Computed properties of Na3Au3H4F2 (Cm)

This crystal was derived from LiAuH2 (R-3m; itself a constructed crystal) by replacing 33.3% of the H by F in an ordered pattern, then replacing Li by Na.

How was it computed?
Our DFT code relaxed the cell in PBEsol, with our DFT code's soft PAW datasets, plane waves to 420 eV, Gaussian smearing of 0.02 eV. That geometry also served for the hybrid HSE06 (our DFT code). A copy was also relaxed with the machine-learned potential PET-MAD-S 1.6.

Computing times, on virtual CPUs of a shared AMD EPYC server
Method | k-points | One run
PBEsol (our DFT code) | 5×5×5 | 45 s on 1 CPU
r2SCAN (our DFT code) | 5×5×5 | 44 s on 1 CPU
TASK (VASP) | 5×5×5 | not given
HISS (our DFT code) | 3×3×3 | 73 s on 1 CPU
HSE06 (our DFT code) | 3×3×3 | 60 s on 1 CPU
PET-MAD-S 1.6 | n/a | under 1 s on 1 CPU
One run is the wall time to compute the 12-atom cell from scratch, at fixed geometry with those k-points, plus any analysis of its bands, orbitals and charges, which differs between methods.

Where are the atoms?
data_Na3Au3H4F2
_symmetry_space_group_name_H-M 'Cm'
_symmetry_Int_Tables_number 8
_cell_length_a 6.37
_cell_length_b 10.382
_cell_length_c 5.74
_cell_angle_alpha 90
_cell_angle_beta 110.69
_cell_angle_gamma 90
loop_
_atom_site_label
_atom_site_fract_x
_atom_site_fract_y
_atom_site_fract_z
F1 0.0614 0.3383 0.1551
H1 0.0058 0 0.1807
H2 0.3143 0.3346 0.8315
H3 0.2222 0 0.7923
Na1 0.1898 0.1655 0.0278
Na2 0.6094 0 0.927
Au1 0.2137 0.3374 0.5424
Au2 0.1042 0 0.4865

What does the calculation predict?
Property | Method and value
Band gap (eV) | PBEsol gives 2.09, HSE06 gives 2.90
Formation energy (eV/atom) | PBEsol gives −0.723, PET-MAD-S 1.6 gives −0.831
Volume per atom (Å³) | PBEsol gives 14.80, PET-MAD-S 1.6 gives 14.87
Bulk modulus (GPa) | PET-MAD-S 1.6 gives 29

In PBEsol the gap is indirect; the valence edge is mainly Au d and Au s; the conduction edge is mainly Na s and Au p. Local-orbital vdW-DF2 in the program SIESTA disagrees on the volume per atom, giving 16.52 Å³.

What is known of its stability?
At 0 K, PBEsol finds almost no stiffness against one strain.